Relaxed point defects in BeCdGe2As4 (I-4)

Each is one defect in a periodic cell, named by the atoms that it adds and removes. Nearby atoms may have rearranged, and its site needn't be the most stable one. Unless it was free, the lattice is the bulk crystal's, which may come from another functional.

One interstitial Zn atom (As24Be6Cd6Ge12Zn, charge -1, atomic moments summing to 0.6 μB), relaxed in r2SCAN:
49
Lattice="2.8302 -8.4907 -5.6013 2.8302 8.4907 -5.6013 8.4907 -2.8302 5.6013" pbc="T T T"
Cd 5.651 -2.865 -8.455
Ge 8.379 -0.001 -8.43
Cd 5.63 2.833 -8.412
As 7.214 -4.24 -6.927
As 4.124 -1.461 -6.904
As 7.196 1.446 -6.889
As 4.079 4.245 -6.908
As 9.665 -1.413 -6.838
Be 2.864 2.788 -5.659
Ge 5.574 -5.593 -5.588
Be 8.451 -2.911 -5.57
Be 2.863 -2.806 -5.592
Ge 5.662 -0.018 -5.622
Ge 5.63 5.668 -5.578
Ge 11.304 0.012 -5.414
As 7.053 4.047 -4.354
As 4.151 7.238 -4.382
As 7.058 -7.231 -4.337
As 9.958 -4.139 -4.349
As 4.168 -4.043 -4.305
As 12.856 -1.651 -4.344
As 7.063 -1.586 -4.322
As 4.24 1.515 -4.33
As 9.768 1.635 -4.279
Cd 8.503 -5.608 -2.797
Ge 11.406 -2.866 -2.847
Ge 5.626 -2.811 -2.78
Cd 2.801 -0.029 -2.816
Cd 8.481 -0.047 -2.783
Ge 5.653 2.793 -2.798
Ge 11.291 2.825 -2.819
Cd 8.391 5.577 -2.784
Zn 8.455 -8.521 -2.692
As 10.126 -1.457 -1.367
As 1.263 1.442 -1.353
As 10.094 -7.08 -1.27
As 6.936 -4.234 -1.295
As 4.359 -1.403 -1.275
As 6.91 1.366 -1.277
As 10.052 4.267 -1.318
Ge 8.507 2.798 -0.056
Be 5.653 -5.627 -0.025
Ge 8.589 -2.859 0.009
Be 5.621 -0.026 0.036
As 7.016 -1.319 1.247
As 9.927 1.231 1.2
As 9.943 -4.474 1.263
Ge 8.504 -0.009 2.734
Be 8.521 -2.813 5.509

One interstitial Zn atom (As24Be6Cd6Ge12Zn, charge +1, atomic moments summing to 0.6 μB), relaxed in r2SCAN:
49
Lattice="2.8302 -8.4907 -5.6013 2.8302 8.4907 -5.6013 8.4907 -2.8302 5.6013" pbc="T T T"
Cd 5.702 -2.81 -8.405
Ge 8.483 -0.003 -8.381
As 7.174 -4.261 -6.881
As 9.705 -1.477 -6.891
As 7.268 1.477 -6.899
As 4.128 4.259 -6.906
As 4.118 -1.362 -6.842
Ge 5.644 -5.689 -5.598
Be 2.846 -2.842 -5.594
Be 8.395 -2.827 -5.619
Be 14.139 -2.83 -5.581
Ge 11.207 -0.056 -5.572
Ge 5.763 0.071 -5.574
Be 2.929 2.82 -5.63
As 9.914 -4.086 -4.354
As 7.069 -7.246 -4.322
As 4.262 -4.112 -4.323
As 7.1 -1.554 -4.294
As 12.717 -1.546 -4.326
As 4.274 1.569 -4.314
As 9.879 1.575 -4.301
As 7.067 4.124 -4.333
As 4.243 7.233 -4.324
Zn 11.319 -5.666 -2.865
Cd 2.831 -5.663 -2.819
Cd 8.438 -5.689 -2.8
Ge 5.668 -2.827 -2.794
Ge 11.323 -2.751 -2.769
Cd 2.862 -0.018 -2.837
Cd 8.486 0.018 -2.791
Ge 5.651 2.867 -2.804
Cd 8.47 5.663 -2.811
As 6.958 -4.232 -1.289
As 4.399 -1.406 -1.298
As 10.043 -1.356 -1.259
As 1.298 1.352 -1.285
As 6.891 1.412 -1.313
As 10.075 4.277 -1.33
As 10.042 -7.135 -1.247
Ge 8.494 2.835 -0.142
Be 5.681 -5.623 0.016
Ge 2.833 -2.808 -0.012
Ge 8.504 -2.821 -0.006
Be 5.659 -0.006 0.01
As 9.897 1.24 1.247
As 9.914 -4.391 1.262
As 7.067 -1.295 1.273
Ge 8.507 -5.66 2.79
Ge 8.487 -0.091 2.824

One interstitial Cl atom (As24Be6Cd6ClGe12, charge -1), relaxed in r2SCAN:
49
Lattice="2.8302 -8.4907 -5.6013 2.8302 8.4907 -5.6013 8.4907 -2.8302 5.6013" pbc="T T T"
Cd 5.652 -2.843 -8.44
Ge 8.399 0.065 -8.409
Cd 5.627 2.823 -8.4
As 7.178 -4.196 -6.867
As 9.652 -1.46 -6.856
As 4.125 -1.433 -6.893
As 4.074 4.219 -6.873
As 7.152 1.427 -6.85
Ge 5.416 -5.454 -5.657
Be 2.862 -2.835 -5.592
Ge 5.634 -0.009 -5.563
Be 2.835 2.796 -5.585
Be 8.471 2.807 -5.559
Ge 5.607 5.645 -5.568
Be 8.437 -2.83 -5.518
As 6.741 -6.97 -4.478
As 12.773 -1.538 -4.395
As 9.952 -4.108 -4.327
As 4.215 1.526 -4.263
As 9.895 1.522 -4.3
As 7.009 4.065 -4.286
As 4.187 7.232 -4.332
As 4.147 -3.986 -4.23
As 7.045 -1.556 -4.247
Cd 8.427 -5.657 -2.908
Ge 11.422 -2.835 -2.863
Ge 11.319 2.809 -2.801
Ge 5.654 -2.814 -2.693
Cd 2.832 -0.021 -2.717
Cd 8.485 -0.018 -2.73
Ge 5.615 2.802 -2.713
As 10.15 -1.468 -1.362
As 10.106 -7.028 -1.314
As 6.948 -4.32 -1.278
As 1.242 1.465 -1.336
As 10.057 4.256 -1.313
As 4.371 -1.408 -1.165
As 6.908 1.365 -1.2
Ge 8.474 -8.479 -0.06
Ge 8.758 -3.053 -0.123
Ge 8.508 2.819 -0.018
Be 5.634 -0.041 0.241
As 7.36 -1.614 1.046
As 10.033 -4.499 1.332
As 9.907 1.25 1.263
Cl 5.64 -0.069 2.274
Cd 5.665 -2.871 2.746
Ge 8.464 -0.093 2.692
Be 8.511 -2.804 5.549

One interstitial Cl atom (As24Be6Cd6ClGe12, charge +1), loosely relaxed in r2SCAN:
49
Lattice="2.8302 -8.4907 -5.6013 2.8302 8.4907 -5.6013 8.4907 -2.8302 5.6013" pbc="T T T"
Be 5.672 0.006 -11.148
Cd 5.596 -2.833 -8.428
Ge 8.442 0.046 -8.389
Cd 5.63 2.835 -8.391
As 7.192 -4.175 -6.899
As 4.072 -1.401 -6.908
As 9.718 -1.36 -6.859
As 7.18 1.442 -6.879
As 4.075 4.234 -6.885
Be 2.853 -2.832 -5.621
Be 8.459 -2.795 -5.585
Ge 5.619 0.016 -5.621
Be 8.478 2.828 -5.584
Ge 5.604 5.685 -5.617
Ge 5.613 -5.475 -5.532
As 7.03 4.114 -4.362
As 6.928 -7.01 -4.269
As 9.87 -4.092 -4.313
As 4.165 -4.019 -4.259
As 7.025 -1.533 -4.33
As 12.737 -1.543 -4.328
As 4.211 1.57 -4.337
As 9.894 1.557 -4.322
As 4.224 7.211 -4.288
Cd 2.757 0.053 -2.86
Cd 8.521 -5.654 -2.751
Ge 5.627 -2.768 -2.786
Ge 11.322 -2.819 -2.837
Cd 8.433 0.022 -2.83
Ge 11.284 2.815 -2.777
Ge 5.603 2.867 -2.819
Cd 8.268 5.413 -2.548
As 4.257 -1.393 -1.354
As 10.054 -1.374 -1.368
As 10.079 -7.104 -1.288
As 6.88 -4.249 -1.311
As 6.856 1.424 -1.327
As 10.033 4.165 -1.17
As 1.416 1.422 -1.106
Ge 8.606 -2.943 -0.19
Be 5.269 0.247 -0.199
Ge 8.492 -8.478 0.001
Be 11.299 -0.003 -0.005
Ge 8.41 2.776 0.058
As 9.909 -4.437 1.277
As 9.863 1.219 1.283
Cl 6.057 -0.501 1.478
As 7.773 -2.05 1.87
Ge 8.71 -0.053 2.972

One interstitial Cl atom (As24Be6Cd6ClGe12, atomic moments summing to 0.6 μB), loosely relaxed in r2SCAN:
49
Lattice="2.8302 -8.4907 -5.6013 2.8302 8.4907 -5.6013 8.4907 -2.8302 5.6013" pbc="T T T"
Cd 5.612 -2.834 -8.439
Cd 5.611 2.858 -8.402
As 7.199 -4.147 -6.874
As 4.083 -1.397 -6.919
As 9.715 -1.357 -6.87
As 7.163 1.454 -6.89
As 4.038 4.224 -6.878
Be 2.92 -2.925 -5.683
Be 2.867 -8.456 -5.589
Be 8.47 -2.778 -5.569
Ge 5.611 0.029 -5.617
Be 8.454 2.837 -5.592
Ge 5.671 -5.452 -5.451
As 7.004 4.121 -4.367
As 6.973 -7.019 -4.259
As 9.876 -4.085 -4.305
As 7.022 -1.514 -4.317
As 12.732 -1.536 -4.345
As 9.857 1.549 -4.313
As 4.19 1.565 -4.306
As 4.227 7.222 -4.307
As 4.2 -4.015 -4.244
Cd 2.565 0.061 -2.947
Ge 5.616 -8.428 -2.795
Ge 11.313 -2.798 -2.825
Ge 5.596 -2.714 -2.759
Cd 8.427 0.019 -2.777
Ge 11.289 2.812 -2.805
Ge 5.594 2.878 -2.79
Cd 8.476 -5.595 -2.723
Cd 8.32 5.543 -2.69
As 4.143 -1.318 -1.43
As 10.039 -7.078 -1.302
As 6.842 -4.184 -1.267
As 10.027 -1.407 -1.318
As 6.835 1.427 -1.302
As 10.009 4.223 -1.238
As 1.433 1.537 -1.069
Be 5.234 0.222 -0.173
Ge 8.609 -2.982 -0.069
Ge 2.76 -2.797 -0.052
Ge 8.472 -8.463 -0.001
Be 11.272 -0.008 0.022
Ge 8.423 2.792 0.039
As 9.965 -4.628 1.157
Cl 6.104 -0.782 1.262
As 9.838 1.23 1.298
As 8.255 -2.273 2.19
Ge 8.619 -0.03 2.96

One interstitial Ni atom (As24Be6Cd6Ge12Ni, charge +2), loosely relaxed in r2SCAN:
49
Lattice="2.8302 -8.4907 -5.6013 2.8302 8.4907 -5.6013 8.4907 -2.8302 5.6013" pbc="T T T"
Ge 8.446 0.028 -8.396
Cd 5.605 2.868 -8.398
Cd 5.723 -2.694 -8.277
As 7.223 -4.275 -6.859
As 3.987 -1.355 -6.869
As 9.731 -1.4 -6.908
As 7.164 1.449 -6.895
As 4.032 4.258 -6.877
Ge 5.638 -5.668 -5.576
Be 8.471 -2.798 -5.625
Be 14.111 -2.821 -5.584
Ge 5.591 0.048 -5.64
Ge 11.264 0.023 -5.618
Be 8.449 2.843 -5.617
Ge 5.605 5.682 -5.633
As 7.065 4.166 -4.361
As 7.05 -7.194 -4.272
As 4.227 -4.099 -4.306
As 9.847 -4.108 -4.341
As 7.006 -1.534 -4.343
As 12.702 -1.504 -4.337
As 4.153 1.579 -4.338
As 9.862 1.581 -4.315
As 4.22 7.236 -4.319
Ge 11.269 -2.78 -2.89
Cd 8.415 0.028 -2.876
Ge 5.619 2.882 -2.916
Cd 8.498 -5.657 -2.785
Ge 5.639 -2.82 -2.8
Cd 2.818 0.016 -2.776
Ge 11.283 2.851 -2.803
As 6.903 -4.262 -1.297
As 4.366 -1.409 -1.278
As 10.022 4.32 -1.334
As 10.012 -7.049 -1.236
As 9.995 -1.421 -1.204
As 1.27 1.384 -1.224
As 6.776 1.466 -1.237
Ni 8.691 0.408 -0.242
Ge 8.475 2.89 -0.069
Be 11.294 -5.657 0.032
Ge 8.465 -2.903 0.012
Be 5.571 0.011 0.023
Be 11.232 0.066 0.006
As 7.175 -1.183 1.246
As 9.904 -4.391 1.325
As 9.917 1.353 1.454
Cd 5.645 -2.735 2.732
Ge 8.505 0.02 2.918

One interstitial Ni atom (As24Be6Cd6Ge12Ni, charge +4), relaxed in r2SCAN:
49
Lattice="2.8302 -8.4907 -5.6013 2.8302 8.4907 -5.6013 8.4907 -2.8302 5.6013" pbc="T T T"
Be 5.651 -0.026 -11.165
Cd 5.777 -2.838 -8.364
Cd 5.611 2.798 -8.377
As 9.795 -1.388 -6.874
As 7.215 1.421 -6.88
As 4.07 4.264 -6.887
As 7.388 -4.427 -6.803
As 4.144 -1.496 -6.849
Ge 5.534 -5.664 -5.674
Be 8.492 -2.741 -5.643
Ge 5.661 -0.008 -5.639
As 7.04 -7.192 -4.453
As 9.945 -4.043 -4.415
As 4.208 1.502 -4.38
As 7.109 4.171 -4.387
As 4.183 -4.152 -4.303
As 7.053 -1.565 -4.336
As 12.67 -1.613 -4.294
As 9.881 1.567 -4.318
As 4.324 7.239 -4.307
Ge 5.67 2.835 -3.028
Ge 5.63 -2.832 -2.857
Cd 8.615 -0.148 -2.877
Ge 5.709 -8.457 -2.772
Cd 2.792 0.021 -2.805
Cd 8.461 -5.647 -2.704
Ge 11.325 -2.888 -2.709
As 6.952 1.404 -1.48
As 10.064 -7.074 -1.282
As 6.891 -4.225 -1.284
As 4.408 -1.388 -1.329
As 1.188 1.385 -1.305
As 10.064 4.26 -1.295
As 10.061 -1.448 -1.216
Ge 2.837 -2.792 -0.067
Be 5.697 0.018 -0.066
Ge 8.491 -8.471 0.013
Be 11.313 -5.671 0.01
Be 5.636 -5.647 -0.026
Ge 8.464 -2.84 -0.001
Be 11.321 0.015 -0.008
Ge 8.58 2.769 -0.047
Ni 6.037 2.581 0.274
As 9.908 -4.373 1.275
As 7.044 -1.279 1.263
As 9.962 1.263 1.341
Ge 8.489 -5.642 2.752
Cd 5.656 -2.819 2.799
Ge 8.461 -0.006 2.759

One interstitial Ni atom (As24Be6Cd6Ge12Ni), loosely relaxed in r2SCAN:
49
Lattice="2.8302 -8.4907 -5.6013 2.8302 8.4907 -5.6013 8.4907 -2.8302 5.6013" pbc="T T T"
Be 5.656 -0.013 -11.121
Cd 5.55 -2.75 -8.38
Ge 8.467 0.03 -8.364
Cd 5.616 2.856 -8.369
As 7.128 -4.161 -6.865
As 9.746 -1.385 -6.868
As 7.19 1.446 -6.868
As 4.053 4.251 -6.854
As 4.035 -1.366 -6.842
Be 8.463 -2.799 -5.589
Ge 5.651 0.014 -5.586
Ge 11.312 0.023 -5.574
Be 2.814 2.786 -5.569
Be 8.486 2.829 -5.57
Ge 5.671 -5.661 -5.544
Be 2.849 -2.839 -5.531
As 7.079 -7.207 -4.263
As 4.26 -4.113 -4.26
As 9.853 -4.063 -4.318
As 7.059 -1.557 -4.311
As 12.714 -1.542 -4.288
As 4.214 1.554 -4.333
As 9.89 1.56 -4.276
As 7.059 4.147 -4.334
As 4.245 7.197 -4.271
Ge 5.52 2.984 -2.861
Cd 8.543 -5.676 -2.777
Ge 5.678 -2.83 -2.752
Ge 11.264 -2.785 -2.784
Cd 2.847 0.017 -2.762
Cd 8.414 0.037 -2.782
Ge 11.296 2.852 -2.762
As 6.632 1.389 -1.491
As 6.955 -4.273 -1.262
As 4.401 -1.402 -1.255
As 9.976 -1.375 -1.274
As 10.027 4.32 -1.303
As 10.08 -7.07 -1.232
As 1.315 1.353 -1.163
Ge 8.379 2.929 -0.101
Ge 8.517 -2.87 0.034
Ge 2.807 -2.811 -0.013
Be 5.633 0.045 0.027
Ni 8.001 0.727 0.182
As 9.931 -4.404 1.34
As 7.193 -1.226 1.317
As 9.945 1.188 1.362
Cd 5.613 -2.755 2.778
Ge 8.582 -0.027 2.951

One interstitial Ni atom (As24Be6Cd6Ge12Ni, charge +1, atomic moments summing to 0.8 μB), loosely relaxed in r2SCAN:
49
Lattice="2.8302 -8.4907 -5.6013 2.8302 8.4907 -5.6013 8.4907 -2.8302 5.6013" pbc="T T T"
Ge 8.448 0.028 -8.384
Cd 5.602 2.864 -8.402
Cd 5.706 -2.684 -8.292
As 7.195 -4.245 -6.877
As 4 -1.36 -6.876
As 9.738 -1.401 -6.908
As 7.16 1.448 -6.897
As 4.036 4.254 -6.88
Ge 5.646 -5.664 -5.574
Be 8.472 -2.809 -5.619
Be 14.114 -2.821 -5.581
Ge 5.592 0.043 -5.627
Ge 11.264 0.024 -5.604
Be 8.45 2.84 -5.611
Ge 5.606 5.684 -5.63
As 7.056 4.159 -4.362
As 7.052 -7.206 -4.281
As 4.233 -4.102 -4.305
As 9.863 -4.099 -4.339
As 7.005 -1.549 -4.35
As 12.699 -1.515 -4.335
As 4.171 1.588 -4.339
As 9.862 1.583 -4.31
As 4.227 7.243 -4.323
Ge 11.268 -2.777 -2.857
Cd 8.392 0.027 -2.874
Ge 5.607 2.897 -2.889
Cd 8.499 -5.659 -2.798
Ge 5.641 -2.826 -2.788
Cd 2.818 0.018 -2.793
Ge 11.279 2.851 -2.786
As 6.912 -4.268 -1.298
As 4.363 -1.405 -1.29
As 6.771 1.474 -1.262
As 10.015 4.324 -1.337
As 10.012 -7.051 -1.242
As 9.984 -1.413 -1.224
As 1.279 1.385 -1.228
Ni 8.68 0.425 -0.249
Ge 8.472 2.885 -0.062
Be 11.298 -5.66 0.036
Ge 8.471 -2.9 0.015
Be 5.584 0.013 0.017
Be 11.23 0.056 0.02
As 7.181 -1.183 1.244
As 9.9 -4.403 1.321
As 9.925 1.345 1.45
Cd 5.643 -2.738 2.724
Ge 8.513 0.018 2.928

One interstitial Ni atom (As24Be6Cd6Ge12Ni, charge +3, atomic moments summing to 0.8 μB), loosely relaxed in r2SCAN:
49
Lattice="2.8302 -8.4907 -5.6013 2.8302 8.4907 -5.6013 8.4907 -2.8302 5.6013" pbc="T T T"
Cd 5.602 2.868 -8.39
Cd 5.733 -2.68 -8.281
As 7.224 -4.274 -6.878
As 3.985 -1.36 -6.874
As 9.738 -1.368 -6.92
As 7.166 1.445 -6.897
As 4.027 4.252 -6.864
Be 8.469 -2.791 -5.658
Ge 5.598 0.037 -5.656
Ge 5.634 -5.646 -5.581
Be 2.812 -2.822 -5.562
Be 14.103 -2.823 -5.583
Ge 11.267 0.03 -5.606
Be 8.452 2.823 -5.618
As 7.005 -1.548 -4.364
As 7.083 4.166 -4.372
As 7.042 -7.175 -4.278
As 4.22 -4.1 -4.299
As 9.81 -4.081 -4.326
As 12.706 -1.5 -4.334
As 4.176 1.557 -4.336
As 9.858 1.575 -4.3
As 4.223 7.233 -4.331
Ge 11.278 -2.79 -2.9
Cd 8.41 -0.009 -2.896
Ge 5.623 2.88 -2.923
Ge 5.611 -8.45 -2.814
Cd 8.489 -5.657 -2.779
Ge 5.639 -2.818 -2.812
Cd 2.816 0.026 -2.767
Ge 11.288 2.84 -2.799
As 6.889 -4.264 -1.294
As 4.37 -1.409 -1.283
As 10.027 4.305 -1.321
As 10.003 -7.026 -1.215
As 10.005 -1.453 -1.202
As 1.265 1.397 -1.216
As 6.801 1.474 -1.237
Ni 8.698 0.359 -0.259
Ge 8.469 -2.941 0.015
Ge 2.78 -2.813 -0.036
Be 5.547 0.024 0.023
Be 11.249 0.042 0.03
Ge 8.442 2.93 -0.021
As 7.218 -1.131 1.205
As 9.914 -4.394 1.341
As 9.897 1.36 1.447
Cd 5.635 -2.747 2.75
Ge 8.487 0.037 2.951

One interstitial P atom (As24Be6Cd6Ge12P, charge -3), loosely relaxed in r2SCAN:
49
Lattice="2.8302 -8.4907 -5.6013 2.8302 8.4907 -5.6013 8.4907 -2.8302 5.6013" pbc="T T T"
Be 5.614 -0.007 -11.044
Ge 8.348 -0.001 -8.28
Cd 5.66 2.859 -8.254
Cd 5.653 -2.783 -8.141
As 7.322 -4.307 -6.893
As 9.819 -1.41 -6.918
As 4.019 4.31 -6.855
As 4.059 -1.329 -6.739
As 7.121 1.365 -6.724
Be 8.782 -3.046 -5.712
Be 8.376 2.868 -5.577
Ge 5.748 -5.636 -5.464
Be 2.881 -2.831 -5.51
Ge 5.571 0.006 -5.212
As 7.271 -1.917 -4.626
As 3.755 1.707 -4.596
As 6.878 4.164 -4.467
As 9.931 1.64 -4.379
As 4.295 -4.06 -4.167
As 9.936 -4.077 -4.169
As 12.71 -1.501 -4.211
As 4.163 7.166 -4.224
As 7.048 -7.29 -4.132
Cd 8.661 -0.282 -3.295
Ge 5.25 2.888 -3.208
Ge 5.89 -2.708 -2.844
Cd 2.789 0.127 -2.762
Cd 8.367 5.431 -2.779
Cd 8.449 -5.63 -2.687
Ge 11.279 2.878 -2.747
Ge 11.285 -2.759 -2.645
As 6.563 1.017 -2.415
As 4.974 -0.761 -1.605
As 9.849 -1.332 -1.316
As 10.119 -7.047 -1.247
As 6.873 -4.207 -1.188
As 10.007 4.235 -1.169
As 1.295 1.394 -1.071
P 6.67 1.907 -0.32
Ge 2.845 -2.57 -0.228
Be 11.029 0.171 -0.18
Ge 8.523 -8.461 -0.009
Ge 8.493 -2.84 0.074
Be 5.93 0.043 0.356
Ge 8.659 2.841 0.401
As 9.936 -4.388 1.367
As 7.135 -1.429 1.519
As 10.062 1.205 1.48
Ge 8.576 -0.06 2.943

One interstitial P atom (As24Be6Cd6Ge12P, charge -1), loosely relaxed in r2SCAN:
49
Lattice="2.8302 -8.4907 -5.6013 2.8302 8.4907 -5.6013 8.4907 -2.8302 5.6013" pbc="T T T"
Ge 8.454 0.029 -8.394
Cd 5.6 2.802 -8.405
Cd 5.879 -2.82 -8.12
As 9.751 -1.364 -6.923
As 7.181 1.441 -6.867
As 4.066 4.278 -6.919
As 4.126 -1.396 -6.833
As 7.339 -4.322 -6.678
Be 2.875 2.782 -5.662
Ge 5.621 -5.703 -5.566
Be 2.849 -2.829 -5.598
Be 8.332 -2.537 -5.636
Be 8.481 2.832 -5.591
Be 14.079 -2.942 -5.482
Ge 5.613 0.057 -5.53
As 9.569 -3.842 -4.396
As 7.05 -7.224 -4.306
As 4.226 -4.127 -4.297
As 12.681 -1.615 -4.292
As 7.01 -1.449 -4.251
As 9.894 1.541 -4.336
As 4.204 1.574 -4.306
As 7.043 4.116 -4.336
As 4.222 7.147 -4.252
P 11.811 -5.844 -3.796
Cd 8.536 -5.674 -2.864
Ge 5.659 -2.85 -2.778
Ge 11.258 -2.935 -2.831
Cd 2.807 -0.019 -2.793
Ge 5.627 2.852 -2.8
Ge 11.261 2.867 -2.819
Cd 8.54 0.016 -2.744
As 10.129 -7.083 -1.369
As 9.995 4.35 -1.379
As 6.957 -4.273 -1.294
As 4.401 -1.404 -1.288
As 10.078 -1.44 -1.288
As 6.915 1.44 -1.334
As 1.259 1.231 -1.123
Ge 8.17 3.186 -0.165
Ge 8.531 -8.479 -0.02
Ge 2.808 -2.82 -0.013
Ge 8.48 -2.806 -0.015
Be 5.656 0.051 -0.015
As 7.11 -1.199 1.237
As 9.883 -4.389 1.264
As 10.394 0.853 1.699
Cd 5.634 -2.732 2.695
Ge 8.608 -0.184 2.893

One interstitial P atom (As24Be6Cd6Ge12P, charge +1), loosely relaxed in r2SCAN:
49
Lattice="2.8302 -8.4907 -5.6013 2.8302 8.4907 -5.6013 8.4907 -2.8302 5.6013" pbc="T T T"
Cd 5.638 2.843 -8.37
Cd 5.754 -2.927 -8.315
Ge 8.298 -0.013 -8.259
As 4.172 -1.457 -6.886
As 9.76 -1.37 -6.873
As 4.02 4.209 -6.883
As 7.306 -4.293 -6.767
As 7.116 1.442 -6.774
Be 2.925 -8.392 -5.584
Be 2.865 -2.826 -5.615
Be 8.555 -2.801 -5.552
Be 2.833 2.805 -5.562
Be 8.486 2.843 -5.573
Ge 5.526 5.591 -5.559
Ge 5.586 -5.549 -5.516
Ge 5.609 -0.001 -5.533
As 9.962 1.582 -4.357
As 9.994 -4.082 -4.332
As 4.191 -4.037 -4.251
As 7.04 -1.582 -4.299
As 12.774 -1.528 -4.34
As 7.048 4.122 -4.305
As 4.174 7.195 -4.275
As 4.239 1.551 -4.238
As 6.75 -7.126 -4.133
Cd 8.728 -0.208 -2.983
Cd 8.576 -5.736 -2.917
Ge 11.429 -2.855 -2.805
Cd 2.776 0.012 -2.791
Ge 5.676 -2.845 -2.741
Ge 5.7 2.813 -2.743
As 7.499 1.601 -1.542
As 10.199 4.494 -1.41
As 10.105 -7.062 -1.316
As 6.976 -4.32 -1.326
As 4.189 -1.563 -1.305
As 10.15 -1.479 -1.284
As 1.368 1.487 -1.228
Ge 8.606 -2.959 -0.103
Ge 8.762 3.075 -0.053
Ge 8.547 -8.452 -0.033
Be 4.86 -0.031 0.042
P 6.715 0.709 0.42
As 9.974 -4.426 1.267
As 7.363 -1.342 1.276
As 9.99 1.327 1.258
Cd 5.602 -2.701 2.709
Ge 8.515 -5.626 2.795
Ge 8.642 0.046 2.841

One interstitial P atom (As24Be6Cd6Ge12P, charge -2, atomic moments summing to 0.5 μB), loosely relaxed in r2SCAN:
49
Lattice="2.8302 -8.4907 -5.6013 2.8302 8.4907 -5.6013 8.4907 -2.8302 5.6013" pbc="T T T"
Be 5.609 -0.009 -11.058
Ge 8.345 -0.01 -8.301
Cd 5.626 2.889 -8.306
Cd 5.698 -2.829 -8.191
As 7.329 -4.325 -6.87
As 9.794 -1.401 -6.909
As 4.057 -1.378 -6.822
As 7.122 1.407 -6.791
As 4.023 4.306 -6.849
Be 8.719 -2.979 -5.675
Be 8.39 2.874 -5.58
Ge 5.734 -5.636 -5.461
Be 2.867 -2.82 -5.513
Ge 5.574 0.002 -5.434
As 7.168 -1.817 -4.586
As 3.859 1.616 -4.534
As 6.896 4.167 -4.475
As 9.923 1.637 -4.385
As 9.965 -4.072 -4.189
As 4.284 -4.046 -4.182
As 12.704 -1.5 -4.237
As 4.166 7.168 -4.247
As 7.037 -7.261 -4.107
Cd 8.666 -0.259 -3.256
Ge 5.341 2.864 -3.167
Ge 5.823 -2.688 -2.804
Ge 11.274 2.863 -2.751
Cd 8.35 5.453 -2.772
Cd 8.467 -5.598 -2.695
Ge 11.285 -2.752 -2.677
Cd 2.776 0.078 -2.716
As 6.594 1.002 -2.3
As 4.944 -0.768 -1.53
As 10.109 -7.038 -1.253
As 9.872 -1.351 -1.308
As 6.874 -4.196 -1.203
As 10 4.236 -1.189
As 1.287 1.403 -1.072
Ge 2.851 -2.576 -0.234
Be 11.119 0.079 -0.156
P 6.651 1.912 -0.24
Ge 8.515 -8.452 -0.021
Ge 8.482 -2.833 0.077
Be 5.893 0.043 0.427
Ge 8.676 2.824 0.361
As 9.925 -4.384 1.365
As 7.14 -1.423 1.539
As 10.082 1.176 1.461
Ge 8.581 -0.045 2.942

One interstitial P atom (As24Be6Cd6Ge12P, atomic moments summing to 0.5 μB), loosely relaxed in r2SCAN:
49
Lattice="2.8302 -8.4907 -5.6013 2.8302 8.4907 -5.6013 8.4907 -2.8302 5.6013" pbc="T T T"
Be 5.633 -0.078 -11.06
Ge 8.466 0.029 -8.381
Cd 5.628 2.832 -8.398
Cd 5.718 -2.843 -8.288
As 4.082 -1.392 -6.884
As 9.743 -1.384 -6.907
As 7.195 1.446 -6.875
As 4.087 4.286 -6.895
As 7.239 -4.247 -6.8
Be 2.925 2.74 -5.688
Ge 5.653 -5.676 -5.562
Be 2.838 -2.84 -5.592
Be 8.332 -2.593 -5.625
Ge 5.625 0.04 -5.581
Ge 11.319 -0.012 -5.585
As 9.628 -3.839 -4.373
As 7.065 -7.214 -4.294
As 4.244 -4.111 -4.296
As 12.693 -1.579 -4.277
As 7.012 -1.452 -4.269
As 4.231 1.543 -4.312
As 9.899 1.558 -4.318
As 7.056 4.114 -4.338
As 4.248 7.15 -4.25
P 11.698 -6.018 -3.824
Cd 8.573 -5.686 -2.844
Ge 5.671 -2.837 -2.776
Ge 11.234 -2.832 -2.807
Cd 2.838 -0.029 -2.78
Cd 8.485 0.061 -2.755
Ge 5.622 2.87 -2.81
As 10.059 4.402 -1.381
As 10.087 -7.134 -1.289
As 6.975 -4.275 -1.309
As 4.434 -1.395 -1.267
As 10.03 -1.4 -1.287
As 6.919 1.507 -1.3
As 1.311 1.222 -1.088
Ge 8.232 3.271 -0.209
Be 5.668 -5.652 0.002
Ge 2.835 -2.81 -0.009
Ge 8.487 -2.828 -0.004
Be 5.686 0.076 0.021
As 9.905 -4.388 1.279
As 7.116 -1.227 1.257
As 10.274 0.736 1.621
Cd 5.615 -2.74 2.704
Ge 8.461 -5.632 2.799
Ge 8.553 -0.258 2.99
